Relaxed structures: Pnma LaCrO3(100) on F-43m GaAs(110)

1 cell of LaCrO3(100) on 2 of GaAs(110), with [001] along [001]; the film is strained by +3.2% and +2.5% in the plane and −1.9% along its normal. The learned potential PET-MAD placed the film on the substrate, for up to three pairs of terminations. DFT then relaxed up to 6 Å on each side of the interface, with the rest of the substrate held and the rest of the film rigid, and the same atoms of each slab alone.

The interface (24 As, 14 Cr, 24 Ga, 14 La and 42 O atoms), relaxed in r2SCAN+rVV10:
118
Lattice="0 5.6497 0 -7.9899 0 0 0 0 56" pbc="T T F"
As -4.003 1.229 6.983
As -0.008 1.229 6.983
Ga -6 2.421 7.652
Ga -2.005 2.421 7.652
Ga -3.996 0.015 9.137
Ga -0.001 0.015 9.137
As -5.995 4.246 9.237
As -2 4.246 9.237
As -3.996 1.387 11.202
As -0.001 1.387 11.202
Ga -5.992 2.811 11.234
Ga -1.998 2.811 11.234
Ga -3.995 0 13.216
Ga 0 0 13.216
As -5.992 4.237 13.216
As -1.998 4.237 13.216
As -3.995 1.412 15.213
As 0 1.412 15.213
Ga -5.992 2.825 15.213
Ga -1.998 2.825 15.213
Ga -3.995 0 17.211
Ga 0 0 17.211
As -5.992 4.237 17.211
As -1.998 4.237 17.211
As -3.995 1.412 19.208
As 0 1.412 19.208
Ga -5.992 2.825 19.208
Ga -1.998 2.825 19.208
Ga -3.995 0 21.206
Ga 0 0 21.206
As -5.992 4.237 21.206
As -1.998 4.237 21.206
As -3.995 1.412 23.203
As 0 1.412 23.203
Ga -5.992 2.825 23.203
Ga -1.998 2.825 23.203
Ga -3.985 0.018 25.211
Ga -0.008 0.018 25.211
As -1.997 4.245 25.215
As -5.992 4.264 25.192
As -3.99 1.479 27.19
As -0.001 1.479 27.189
Ga -5.99 2.896 27.211
Ga -1.996 2.917 27.28
Ga -7.928 0.022 29.123
Ga -4.05 0.022 29.124
As -5.99 4.143 29.291
As -1.995 4.246 29.355
O -7.855 1.067 30.767
O -4.116 1.067 30.768
La -1.989 2.137 31.759
La -5.985 2.286 31.903
Cr -7.952 5.18 31.983
Cr -4.015 5.18 31.985
O -5.983 4.858 32.181
O -1.99 5.451 32.155
O -3.777 3.43 32.866
O -0.201 3.431 32.865
O -7.78 0.7 33.455
O -4.188 0.699 33.457
Cr -7.978 2.339 34.522
Cr -3.988 2.34 34.52
O -5.984 2.658 34.498
La -1.988 5.191 34.518
O -1.988 2.03 34.584
La -5.986 5.157 34.649
O -3.746 3.945 35.681
O -0.235 3.945 35.68
O -7.732 1.135 36.072
O -4.226 1.138 36.074
La -1.994 2.383 37.127
O -5.996 4.788 37.177
Cr -7.98 5.18 37.217
Cr -3.986 5.182 37.217
La -5.978 2.329 37.306
O -1.977 5.569 37.254
O -3.69 3.627 38.414
O -0.291 3.614 38.417
O -7.686 0.804 38.698
O -4.289 0.789 38.697
La -1.982 5.151 39.809
O -2.001 1.963 39.933
Cr -7.981 2.356 39.898
Cr -3.985 2.356 39.898
O -5.972 2.744 39.859
La -5.989 5.21 39.988
O -3.681 3.921 41.101
O -0.287 3.906 41.099
O -7.678 1.095 41.376
O -4.281 1.083 41.379
La -1.994 2.383 42.491
O -5.996 4.788 42.541
Cr -7.98 5.18 42.58
Cr -3.986 5.182 42.58
O -1.977 5.569 42.617
La -5.978 2.329 42.67
O -3.69 3.627 43.778
O -0.291 3.614 43.78
O -7.684 0.816 44.098
O -4.278 0.821 44.093
La -1.985 5.192 45.129
O -1.993 1.97 45.309
Cr -3.972 2.365 45.31
Cr -0.006 2.363 45.307
O -5.981 2.727 45.328
La -5.985 5.277 45.43
O -3.67 3.983 46.342
O -0.301 3.981 46.343
O -7.73 1.131 46.947
O -4.237 1.129 46.952
O -5.988 4.935 47.823
La -1.989 2.454 47.929
Cr -3.88 5.057 47.898
Cr -0.091 5.055 47.899
O -1.986 5.638 48.007
La -5.985 2.607 48.109
O -3.883 3.49 48.947
O -0.097 3.485 48.949

The strained slab of Pnma LaCrO3(100) alone (14 Cr, 14 La and 42 O atoms), relaxed in r2SCAN+rVV10:
70
Lattice="0 5.6497 0 -7.9899 0 0 0 0 32" pbc="T T F"
O -7.875 1.428 7.042
O -4.09 1.426 7.042
La -1.987 2.283 7.886
La -5.983 2.413 8.03
O -5.983 4.994 7.965
Cr -7.925 5.45 8.02
Cr -4.042 5.449 8.021
O -1.987 5.556 8.065
O -3.755 3.668 9.034
O -0.22 3.67 9.035
O -7.734 0.778 9.593
O -4.233 0.778 9.594
La -1.987 5.199 10.516
O -1.988 2.084 10.601
Cr -7.98 2.446 10.617
Cr -3.985 2.446 10.615
O -5.982 2.783 10.596
La -5.986 5.223 10.75
O -3.712 4.012 11.793
O -0.267 4.011 11.793
O -7.714 1.222 12.156
O -4.242 1.225 12.158
La -1.993 2.473 13.216
O -1.976 0.009 13.342
O -5.995 4.877 13.265
Cr -7.979 5.27 13.305
Cr -3.985 5.271 13.305
La -5.977 2.418 13.395
O -3.689 3.716 14.502
O -0.29 3.703 14.505
O -7.685 0.893 14.786
O -4.288 0.878 14.785
O -5.971 2.834 15.947
La -1.981 5.241 15.898
O -2 2.053 16.021
Cr -7.98 2.446 15.986
Cr -3.984 2.445 15.986
La -5.988 5.3 16.076
O -3.68 4.01 17.189
O -0.286 3.995 17.187
O -7.677 1.185 17.465
O -4.28 1.172 17.467
La -1.993 2.473 18.579
O -5.995 4.877 18.629
O -1.976 0.009 18.705
Cr -7.979 5.27 18.668
Cr -3.985 5.271 18.668
La -5.977 2.418 18.758
O -3.689 3.716 19.866
O -0.29 3.703 19.868
O -7.683 0.906 20.186
O -4.277 0.91 20.182
La -1.984 5.282 21.217
O -1.992 2.06 21.397
Cr -3.971 2.455 21.398
Cr -0.005 2.452 21.395
O -5.98 2.817 21.416
La -5.983 5.367 21.518
O -3.669 4.072 22.43
O -0.3 4.071 22.431
O -7.729 1.221 23.035
O -4.236 1.219 23.04
O -5.987 5.025 23.912
La -1.988 2.543 24.018
Cr -3.879 5.147 23.986
Cr -0.09 5.145 23.988
O -1.984 0.078 24.095
La -5.984 2.697 24.198
O -3.882 3.579 25.036
O -0.096 3.575 25.037

The interface (24 As, 14 Cr, 24 Ga, 14 La and 42 O atoms), relaxed in r2SCAN+rVV10:
118
Lattice="0 5.6497 0 -7.9899 0 0 0 0 56" pbc="T T F"
As -4.003 1.229 6.998
As -0.008 1.229 6.998
Ga -6 2.421 7.667
Ga -2.005 2.421 7.667
Ga -3.996 0.015 9.152
Ga -0.001 0.015 9.152
As -5.995 4.246 9.252
As -2 4.246 9.252
As -3.996 1.387 11.217
As -0.001 1.387 11.217
Ga -5.992 2.811 11.249
Ga -1.998 2.811 11.249
Ga -3.995 0 13.231
Ga 0 0 13.231
As -5.992 4.237 13.231
As -1.998 4.237 13.231
As -3.995 1.412 15.228
As 0 1.412 15.228
Ga -5.992 2.825 15.228
Ga -1.998 2.825 15.228
Ga -3.995 0 17.226
Ga 0 0 17.226
As -5.992 4.237 17.226
As -1.998 4.237 17.226
As -3.995 1.412 19.223
As 0 1.412 19.223
Ga -5.992 2.825 19.223
Ga -1.998 2.825 19.223
Ga -3.995 0 21.221
Ga 0 0 21.221
As -5.992 4.237 21.221
As -1.998 4.237 21.221
As -3.995 1.412 23.218
As 0 1.412 23.218
Ga -5.992 2.825 23.218
Ga -1.998 2.825 23.218
Ga -7.985 0.001 25.201
Ga -3.961 0.012 25.226
As -1.975 4.243 25.219
As -5.977 4.26 25.217
As -7.971 1.431 27.184
As -3.911 1.477 27.182
Ga -5.945 2.778 27.167
Ga -1.942 2.922 27.28
As -5.878 4.376 29.017
Ga -0.146 0.02 29.154
Ga -3.999 0.267 29.293
As -2.079 4.223 29.348
O -5.186 3.534 30.552
O -0.584 1.115 30.663
La -3.063 2.313 31.752
Cr -4.961 5.172 31.754
Cr -0.962 5.244 31.84
La -6.994 2.443 31.862
O -6.972 4.878 31.998
O -2.941 5.57 32.029
O -1.22 3.504 32.808
O -5.191 1.08 32.964
O -4.647 3.794 33.119
O -0.72 0.734 33.361
Cr -4.944 2.404 34.429
Cr -0.952 2.365 34.437
O -6.949 2.741 34.404
La -2.95 5.189 34.411
O -2.947 2.025 34.471
La -6.905 5.223 34.493
O -1.202 3.966 35.583
O -4.647 3.847 35.723
O -5.215 1.008 35.817
O -0.664 1.155 35.973
La -2.932 2.393 37.026
O -6.934 4.798 37.076
Cr -4.925 5.192 37.116
Cr -0.928 5.19 37.116
La -6.916 2.339 37.206
O -2.915 5.579 37.153
O -4.629 3.637 38.313
O -1.229 3.624 38.316
O -5.227 0.799 38.596
O -0.634 0.814 38.597
La -2.921 5.161 39.708
O -2.939 1.973 39.832
Cr -4.923 2.366 39.797
Cr -0.93 2.366 39.797
O -6.911 2.754 39.758
La -6.928 5.22 39.887
O -4.62 3.931 41
O -1.225 3.916 40.998
O -5.22 1.093 41.278
O -0.626 1.105 41.275
La -2.932 2.393 42.39
O -6.934 4.798 42.44
Cr -4.925 5.192 42.479
Cr -0.928 5.19 42.479
O -2.915 5.579 42.516
La -6.916 2.339 42.569
O -4.629 3.637 43.677
O -1.229 3.624 43.679
O -5.24 0.872 43.86
O -0.557 0.805 44.037
Cr -0.928 2.407 45.123
La -3.041 5.127 45.143
O -2.807 1.894 45.212
Cr -4.877 2.315 45.169
O -6.946 2.707 45.265
La -6.903 5.231 45.329
O -5.11 0.815 46.342
O -1.168 3.984 46.277
O -4.523 3.611 46.49
O -0.64 1.022 47.144
La -2.86 2.412 47.831
Cr -1.11 5.029 47.898
O -3.011 5.434 47.929
Cr -4.881 0.024 48.029
La -6.839 2.571 47.958
O -6.534 4.857 47.997
O -4.9 1.675 48.926
O -0.981 3.512 48.902

The strained slab of Pnma LaCrO3(100) alone (14 Cr, 14 La and 42 O atoms), relaxed in r2SCAN+rVV10:
70
Lattice="0 5.6497 0 -7.9899 0 0 0 0 32" pbc="T T F"
O -4.748 3.812 7.019
O -0.743 1.849 7.066
Cr -0.813 0.219 8.028
O -2.836 0.279 8.022
La -2.874 2.764 7.974
La -6.868 2.913 7.991
O -6.835 5.4 8.007
Cr -4.836 5.446 7.981
O -1.054 4.05 9.029
O -5.065 1.576 9.098
O -4.615 4.475 9.531
O -0.596 1.158 9.626
La -2.774 0.005 10.604
O -2.809 2.502 10.604
Cr -0.796 2.849 10.631
Cr -4.816 2.864 10.625
O -6.805 3.202 10.607
La -6.727 0.026 10.675
O -1.065 4.417 11.794
O -5.056 1.431 11.972
O -4.467 4.237 11.986
O -0.524 1.631 12.176
La -2.773 2.853 13.223
Cr -4.765 0.001 13.313
Cr -0.769 0 13.313
O -2.756 0.389 13.35
O -6.775 5.257 13.273
La -6.757 2.798 13.403
O -4.47 4.096 14.51
O -1.07 4.083 14.513
O -5.068 1.258 14.793
O -0.475 1.273 14.794
La -2.761 5.62 15.905
O -2.78 2.432 16.029
Cr -4.764 2.825 15.994
Cr -0.771 2.825 15.994
O -6.752 3.213 15.955
La -6.768 0.03 16.084
O -4.46 4.39 17.197
O -1.066 4.375 17.195
O -5.06 1.552 17.475
O -0.467 1.565 17.472
La -2.773 2.853 18.587
O -6.775 5.257 18.637
Cr -4.765 0.001 18.676
Cr -0.769 0 18.676
O -2.756 0.389 18.713
La -6.757 2.798 18.766
O -4.47 4.096 19.874
O -1.07 4.083 19.876
O -5.081 1.331 20.057
O -0.398 1.264 20.233
Cr -0.768 2.867 21.32
La -2.881 5.587 21.34
O -2.647 2.353 21.408
Cr -4.718 2.774 21.366
La -6.744 0.04 21.526
O -6.786 3.167 21.462
O -4.951 1.275 22.539
O -1.009 4.444 22.474
O -4.364 4.07 22.687
O -0.481 1.481 23.341
La -2.701 2.871 24.028
O -2.852 0.244 24.126
Cr -0.951 5.488 24.095
Cr -4.722 0.483 24.226
La -6.68 3.031 24.155
O -6.374 5.316 24.194
O -4.74 2.134 25.122
O -0.822 3.971 25.099
